Relaxed structures: Ge/Si0.96875Sn0.03125 on Si0.25Ge0.75(001)

Each layer is strained to the substrate's lattice, and an alloy is one quasirandom cell.

A superlattice of the two layers (Ge48Si47Sn), relaxed in r2SCAN:
96
Lattice="7.9139 0 0 0 7.9139 0 0 0 33.172" pbc="T T T"
Ge 3.959 0 0.669
Ge 7.912 0 0.669
Ge 3.962 3.957 0.68
Ge 7.909 3.957 0.68
Ge 1.978 0 2.103
Ge 5.935 0 2.106
Ge 1.979 3.957 2.107
Ge 5.935 3.957 2.116
Ge 1.978 1.977 3.534
Ge 5.935 1.977 3.537
Ge 1.978 5.937 3.534
Ge 5.935 5.937 3.537
Ge 0 1.977 4.965
Ge 3.957 1.977 4.965
Ge 0 5.937 4.965
Ge 3.957 5.937 4.965
Ge 0 0 6.394
Ge 3.957 0 6.394
Ge 0 3.957 6.392
Ge 3.957 3.957 6.392
Ge 1.978 0 7.821
Ge 5.935 0 7.822
Ge 1.978 3.957 7.821
Ge 5.935 3.957 7.822
Ge 1.978 1.978 9.249
Ge 1.978 5.936 9.249
Ge 5.935 1.978 9.251
Ge 5.935 5.936 9.251
Ge 0.001 1.978 10.679
Ge 3.956 1.978 10.679
Ge 0.001 5.936 10.679
Ge 3.956 5.936 10.679
Ge 0.001 0 12.11
Ge 3.956 0 12.11
Ge 0.002 3.957 12.106
Ge 3.955 3.957 12.106
Ge 1.978 0 13.542
Ge 5.935 0 13.537
Ge 1.978 3.957 13.538
Ge 5.935 3.957 13.528
Ge 1.978 1.98 14.969
Ge 5.935 1.984 14.957
Ge 1.978 5.933 14.969
Ge 5.935 5.93 14.957
Ge 3.963 1.984 16.396
Ge 7.907 1.984 16.396
Ge 3.963 5.93 16.396
Ge 7.907 5.93 16.396
Si 3.969 0 17.758
Si 7.901 0 17.758
Si 3.959 3.957 17.779
Si 7.911 3.957 17.779
Si 1.978 0 19.046
Si 5.935 0 19.104
Si 1.978 3.957 19.101
Si 5.935 3.957 19.11
Si 1.978 1.947 20.394
Si 5.935 1.977 20.442
Si 5.935 5.937 20.442
Si 1.978 5.967 20.394
Si 0.024 1.957 21.746
Si 3.933 1.957 21.746
Si 0.024 5.957 21.746
Si 3.933 5.957 21.746
Si 0.119 3.957 23.017
Si 3.838 3.957 23.017
Si 0.004 0 23.12
Si 3.952 0 23.12
Si 1.978 0 24.458
Si 5.935 0 24.464
Si 1.978 3.957 24.451
Sn 5.935 3.957 24.458
Si 1.978 1.974 25.795
Si 1.978 5.94 25.795
Si 5.935 1.859 25.899
Si 5.935 6.055 25.899
Si 0.021 1.955 27.169
Si 3.936 1.955 27.169
Si 0.021 5.959 27.169
Si 3.936 5.959 27.169
Si 0.031 0 28.521
Si 3.926 0 28.521
Si 0.001 3.957 28.474
Si 3.956 3.957 28.474
Si 5.936 0 29.814
Si 1.979 3.957 29.81
Si 5.936 3.957 29.805
Si 1.979 0 29.869
Si 5.936 1.981 31.142
Si 5.936 5.933 31.142
Si 1.979 1.991 31.163
Si 1.979 5.923 31.163
Si 3.961 1.985 32.474
Si 7.91 1.985 32.474
Si 3.961 5.929 32.474
Si 7.91 5.929 32.474
